Relaxed surfaces of RbTaO3 (Pm-3m)

Miller indices refer to the conventional cell with roughly a = 4.0 Å. A slab's termination, or an adsorbate's site, needn't be the most stable one. Unless it was free, the lattice is the bulk crystal's, which may come from another functional.

A (211) slab (21 O, 7 Rb and 7 Ta atoms), relaxed in r2SCAN with the first 13 atoms held:
35
Lattice="5.703 0 0 0 6.9847 0 0 0 27.4242" pbc="T T F"
Ta 0 1.164 12.066
Rb 0 4.656 12.066
O 2.851 4.656 12.066
O 1.426 0 12.889
O 4.277 0 12.889
O 0 2.328 13.712
Rb 2.851 2.328 13.712
Ta 2.851 5.821 13.712
O 1.426 4.656 14.535
O 4.277 4.656 14.535
Rb 0 0 15.358
O 2.851 0 15.358
Ta 0 3.492 15.358
O 0 6.318 7.456
Rb 0.001 2.102 7.933
O 2.852 2.206 8.864
Ta 0 5.602 9.076
O 1.486 4.543 9.44
O 4.216 4.543 9.44
O 0 0.026 10.34
Ta 2.851 3.27 10.307
Rb 2.851 6.903 10.32
O 1.399 2.277 11.231
O 4.304 2.277 11.232
O 1.399 2.38 16.193
O 4.304 2.38 16.193
Ta 2.851 1.386 17.117
O 0 4.63 17.084
Rb 2.851 4.738 17.105
O 1.486 0.114 17.984
O 4.216 0.114 17.984
Ta 0 6.039 18.348
O 2.852 2.45 18.56
Rb 0.001 2.555 19.491
O 0 5.323 19.968

A (310) slab (54 O, 18 Rb and 18 Ta atoms), relaxed in r2SCAN:
90
Lattice="8.0653 0 0 0 12.7523 0 0 0 27.3771" pbc="T T F"
O 6.745 3.007 7.381
O 1.311 3.054 7.451
O 2.014 10.464 7.873
Rb 8.048 8.646 8.035
O 4.049 2.413 8.129
Rb 4.047 8.685 8.082
Ta 5.861 2.126 8.598
Ta 2.24 2.189 8.651
O 6.208 0.265 8.848
O 1.861 0.375 8.991
O 2.016 7.028 9.137
O 6.058 6.975 9.126
Rb 8.064 4.948 9.157
Rb 4.03 5.086 9.43
Ta 1.958 11.174 9.492
O 4.104 11.341 9.641
O 8.031 11.204 9.684
Ta 6.032 11.359 9.975
O 6.084 3.023 10.218
O 2.025 3.09 10.268
O 6.035 9.462 10.263
O 2.056 9.473 10.472
Ta 2.006 7.524 10.871
Ta 6.055 7.476 10.857
O 0.003 7.598 11.045
O 4.053 7.569 11.041
Rb 4.019 1.141 11.142
Rb 0.02 1.163 11.068
O 6.065 5.645 11.584
O 2.033 5.665 11.63
O 6.052 12.028 11.669
O 2.019 12.065 11.775
O 0.018 3.754 12.223
O 4.052 3.756 12.203
Ta 1.993 3.847 12.405
Ta 6.038 3.817 12.385
Rb 0.022 10.103 12.366
Rb 4.019 10.099 12.364
O 6.057 1.857 12.924
O 2.026 1.87 12.966
O 2.018 8.303 13.198
O 6.051 8.307 13.152
Ta 2.013 12.692 13.502
Rb 0.003 6.369 13.659
Rb 4.036 6.369 13.659
O 0.003 12.745 13.659
O 4.036 12.745 13.659
Ta 6.059 0.046 13.816
O 6.053 4.435 14.12
O 2.02 4.431 14.166
O 2.015 10.881 14.394
O 6.046 10.867 14.352
Ta 2.033 8.921 14.933
Ta 6.078 8.891 14.913
Rb 4.053 2.638 14.954
Rb 8.049 2.635 14.952
O 4.019 8.982 15.115
O 8.053 8.984 15.095
O 6.052 0.673 15.543
O 2.019 0.71 15.649
O 2.006 7.093 15.734
O 6.039 7.073 15.688
Rb 4.052 11.596 16.176
Rb 8.051 11.575 16.25
O 0.003 5.14 16.273
O 4.018 5.168 16.277
Ta 6.065 5.214 16.447
Ta 2.016 5.262 16.461
O 6.015 3.265 16.846
O 6.047 9.648 17.049
O 2.036 3.276 17.055
O 1.987 9.715 17.1
Ta 2.039 1.379 17.343
O 0.04 1.534 17.634
O 3.968 1.396 17.677
Ta 6.113 1.563 17.826
Rb 4.042 7.652 17.888
O 6.055 5.71 18.181
O 2.014 5.763 18.192
Rb 0.007 7.79 18.161
O 6.211 12.363 18.327
O 1.863 12.472 18.469
Ta 5.832 10.549 18.667
Ta 2.211 10.612 18.719
Rb 4.024 4.053 19.236
O 4.022 10.325 19.188
Rb 0.023 4.092 19.283
O 6.057 2.274 19.444
O 1.326 9.731 19.937
O 6.761 9.684 19.867
